Relaxed surfaces of Sc2Co3Si5 (Ibam)

Miller indices refer to the conventional cell with roughly a = 9.2 Å, b = 11.1 Å, c = 5.3 Å. A slab's termination, or an adsorbate's site, needn't be the most stable one. Unless it was free, the lattice is the bulk crystal's, which may come from another functional.

A (101) slab (18 Co, 12 Sc and 30 Si atoms), relaxed in r2SCAN with the first 20 atoms held:
60
Lattice="7.7048 0 0 -0.4385 7.6923 0 0 0 27.7262" pbc="T T F"
Co 7.149 5.257 12.028
Si 3.514 2.174 12.347
Sc 6.007 0.493 12.63
Co 1.368 1.448 12.719
Si 7.315 3.109 12.719
Si 5.001 5.294 12.719
Si 2.687 7.48 12.719
Sc 2.147 4.563 12.807
Si 0.327 6.957 13.09
Co 5.16 3.152 13.409
Co 3.936 6.477 14.317
Si 1.065 2.673 14.636
Sc 6.949 5.066 14.919
Co 0.462 0.489 15.008
Si 6.409 2.149 15.008
Si 4.095 4.335 15.008
Si 1.781 6.521 15.008
Sc 3.528 1.444 15.096
Si 5.582 7.455 15.379
Co 1.947 4.372 15.698
Si 5.326 3.878 7.701
Co 1.022 7.037 7.746
Si 1.542 4.868 7.945
Si 5 1.578 8.099
Sc 0.097 2.314 8.171
Si 6.637 7.242 8.177
Si 2.628 1.147 8.25
Co 3.23 3.373 8.276
Sc 3.935 6.362 8.316
Co 7.013 5.038 8.495
Co 6.092 0.594 9.894
Si 2.829 4.58 10.11
Sc 1.041 6.992 10.212
Si 0.42 4.147 10.32
Si 6.012 6.099 10.329
Si 3.941 0.791 10.372
Co 2.225 2.358 10.402
Sc 5.314 3.335 10.519
Si 0.084 1.671 10.827
Co 3.836 6.349 11.038
Co 5.26 3.28 16.689
Si 1.746 0.266 16.899
Sc 3.782 6.294 17.207
Co 6.871 7.271 17.324
Si 5.593 1.146 17.355
Si 3.084 3.53 17.397
Si 0.971 5.482 17.407
Sc 0.35 2.637 17.515
Si 6.267 5.049 17.617
Co 3.442 1.343 17.833
Co 2.083 4.591 19.231
Sc 5.161 3.267 19.41
Si 6.907 0.79 19.476
Si 2.459 2.388 19.549
Co 5.866 6.257 19.45
Si 4.535 0.359 19.627
Sc 1.294 7.316 19.556
Si -0.151 4.761 19.782
Co 0.369 2.592 19.981
Si 3.769 5.752 20.025

A (010) slab (12 Co, 8 Sc and 20 Si atoms), relaxed in r2SCAN with the first 16 atoms held:
40
Lattice="5.2844 0 0 0 9.1676 0 0 0 26.8665" pbc="T T F"
Si 2.642 3.035 11.694
Si 0 6.132 11.694
Co 2.642 0.91 12.22
Sc 0 2.114 12.206
Sc 2.642 7.053 12.206
Co 0 8.258 12.22
Si 1.321 4.584 13.051
Si 3.963 4.584 13.051
Si 1.321 0 13.815
Si 3.963 0 13.815
Co 0 3.674 14.647
Co 2.642 5.494 14.647
Sc 2.642 2.47 14.661
Sc 0 6.698 14.661
Si 0 1.549 15.172
Si 2.642 7.619 15.172
Si 1.321 0 7.929
Si 3.963 0 7.929
Co 0 1.267 9.116
Co 2.642 7.901 9.116
Sc 2.642 2.193 9.197
Sc 0 6.974 9.197
Si 0 3.346 9.511
Si 2.642 5.822 9.511
Si 1.321 0 10.502
Si 3.963 0 10.502
Co 1.321 4.584 10.719
Co 3.963 4.584 10.719
Co 1.321 0 16.147
Co 3.963 0 16.147
Si 1.321 4.584 16.365
Si 3.963 4.584 16.365
Si 2.642 1.238 17.355
Si 0 7.93 17.355
Sc 0 2.391 17.67
Sc 2.642 6.777 17.67
Co 2.642 3.317 17.751
Co 0 5.85 17.751
Si 1.321 4.584 18.938
Si 3.963 4.584 18.938

A (011) slab (18 Co, 12 Sc and 30 Si atoms, net moment 1 μB), relaxed in r2SCAN with the first 22 atoms held:
60
Lattice="7.7048 0 0 -2.2507 7.3687 0 0 0 28.9118" pbc="T T F"
Si 3.126 3.389 11.903
Si -1.296 6.662 12.229
Si 0.765 3.21 12.519
Co -0.117 1.219 12.743
Sc 3.528 6.164 12.737
Si 5.44 1.677 13.261
Co 0.462 5.361 13.261
Sc 2.585 1.159 13.785
Co 4.374 3.597 13.779
Si 6.021 5.023 14.003
Si 2.22 4.06 14.293
Si -2.202 7.333 14.619
Si 1.702 6.37 14.909
Co 5.599 0.427 15.133
Sc -0.317 2.865 15.127
Si 4.533 2.347 15.651
Co -0.444 6.032 15.651
Co 2.386 2.805 16.168
Sc 4.195 5.228 16.174
Si 1.503 0.814 16.393
Si 1.314 4.731 16.682
Si 6.847 0.635 17.009
Si 0.54 5.4 7.607
Si 2.103 1.889 7.812
Sc 5.411 4.804 8.159
Co -0.731 7.188 8.176
Si 7.188 0.579 8.437
Co 2.125 3.996 8.514
Si 0.034 3.539 9.105
Sc 2.132 7.222 9.076
Co 6.006 2.228 9.234
Si 3.887 2.695 9.294
Si -0.342 5.922 9.929
Si 3.458 5.015 10.084
Co 5.201 6.387 10.208
Sc 1.487 1.495 10.463
Si 6.393 0.907 10.914
Co 1.327 4.685 10.873
Co 4.24 1.487 11.29
Sc 6 3.847 11.391
Si 1.078 6.867 11.644
Si -1.061 4.525 17.268
Sc 3.973 0.177 17.52
Co 5.733 2.537 17.621
Si 3.58 3.117 17.997
Co -1.31 6.708 18.039
Sc 0.781 2.529 18.449
Co 2.522 5.005 18.704
Si 4.264 6.377 18.828
Si 0.36 5.47 18.983
Si 6.085 1.329 19.618
Co 3.967 1.796 19.678
Si 2.234 0.485 19.806
Sc 5.59 4.171 19.836
Co 0.143 0.028 20.397
Si 2.785 3.445 20.475
Co 0.748 4.205 20.736
Sc 2.311 6.589 20.753
Si 0.166 2.135 21.1
Si -0.522 5.993 21.304

A (021) slab (36 Co, 24 Sc and 60 Si atoms, net moment 3.7 μB), relaxed in r2SCAN with the first 40 atoms held:
120
Lattice="9.1676 0 0 0 15.4008 0 0 0 25.0339" pbc="T T F"
Si 4.584 4.587 11.294
Si 3.035 6.481 11.323
Si 0 12.288 11.294
Si 1.549 14.181 11.323
Co 3.674 2.52 11.428
Sc 6.698 2.51 11.437
Co 0.91 10.22 11.428
Sc 7.053 10.21 11.437
Co 0 0.459 11.556
Si 4.584 0.459 11.556
Si 0 8.16 11.556
Co 4.584 8.16 11.556
Co 0.91 6.099 11.684
Sc 7.053 6.109 11.675
Co 3.674 13.799 11.684
Sc 6.698 13.809 11.675
Si 1.549 2.138 11.789
Si 0 4.031 11.818
Si 3.035 9.838 11.789
Si 4.584 11.732 11.818
Si 7.619 0.594 13.245
Si 4.584 6.401 13.216
Si 6.132 8.294 13.245
Si 0 14.101 13.216
Co 5.494 4.333 13.35
Co 8.258 12.034 13.35
Sc 2.47 4.323 13.359
Sc 2.114 12.024 13.359
Co 0 2.272 13.478
Si 4.584 2.272 13.478
Si 0 9.973 13.478
Co 4.584 9.973 13.478
Sc 2.47 0.222 13.596
Co 5.494 0.211 13.606
Sc 2.114 7.922 13.596
Co 8.258 7.912 13.606
Si 7.619 3.951 13.71
Si 0 5.844 13.74
Si 6.132 11.651 13.71
Si 4.584 13.545 13.74
Si 4.602 1.199 7.315
Si 9.149 8.9 7.315
Si 2.845 2.935 7.457
Si 1.739 10.635 7.457
Si 0.141 4.796 7.568
Si 4.443 12.496 7.568
Si 9.126 0.534 7.812
Si 3.048 6.32 7.788
Sc 7.158 6.728 7.776
Co 0.874 6.879 7.782
Si 4.626 8.235 7.812
Si 1.536 14.021 7.788
Sc 6.593 14.428 7.776
Co 3.709 14.579 7.782
Co 4.416 4.533 7.891
Co 0.168 12.233 7.891
Sc 7.121 2.52 7.968
Co 0.714 2.726 8.009
Sc 6.631 10.22 7.968
Co 3.87 10.427 8.009
Si 4.534 2.762 9.329
Si 0.05 10.463 9.329
Si 6.142 4.683 9.372
Si 7.609 12.383 9.372
Sc 2.416 0.723 9.455
Co 5.455 0.678 9.478
Sc 2.168 8.423 9.455
Co 8.297 8.378 9.478
Co 4.599 6.379 9.644
Co 9.152 14.079 9.644
Co 8.298 4.253 9.681
Si 0.035 6.331 9.68
Co 5.453 11.954 9.681
Si 4.549 14.031 9.68
Sc 2.139 4.334 9.753
Sc 2.445 12.034 9.753
Si 7.624 0.349 9.867
Si 6.127 8.049 9.867
Si 9.166 2.208 9.961
Si 4.586 9.908 9.961
Si 0.002 0.524 15.073
Si 4.582 8.224 15.073
Si 1.543 2.383 15.166
Si 3.041 10.083 15.166
Sc 6.723 6.098 15.281
Sc 7.028 13.799 15.281
Co 0.016 4.053 15.39
Si 4.618 4.101 15.354
Co 3.715 6.179 15.353
Co 4.568 11.753 15.39
Si 9.133 11.802 15.354
Co 0.869 13.879 15.353
Sc 6.752 2.009 15.579
Co 3.713 2.054 15.556
Sc 6.999 9.709 15.579
Co 0.871 9.754 15.556
Si 1.559 5.749 15.662
Si 9.118 7.67 15.705
Si 3.025 13.449 15.662
Si 4.634 15.37 15.705
Co 8.454 0.005 17.025
Co 5.297 7.705 17.025
Sc 2.047 0.212 17.066
Co 9 5.899 17.143
Sc 2.537 7.912 17.066
Co 4.752 13.6 17.143
Si 0.042 2.197 17.222
Si 7.632 4.112 17.245
Si 4.542 9.898 17.222
Si 6.119 11.812 17.245
Co 5.458 3.553 17.252
Sc 2.574 3.704 17.258
Co 8.293 11.253 17.252
Sc 2.01 11.405 17.258
Si 4.725 5.636 17.466
Si 9.027 13.336 17.466
Si 7.429 7.497 17.577
Si 6.323 15.197 17.577
Si 4.565 1.532 17.718
Si 0.019 9.233 17.718
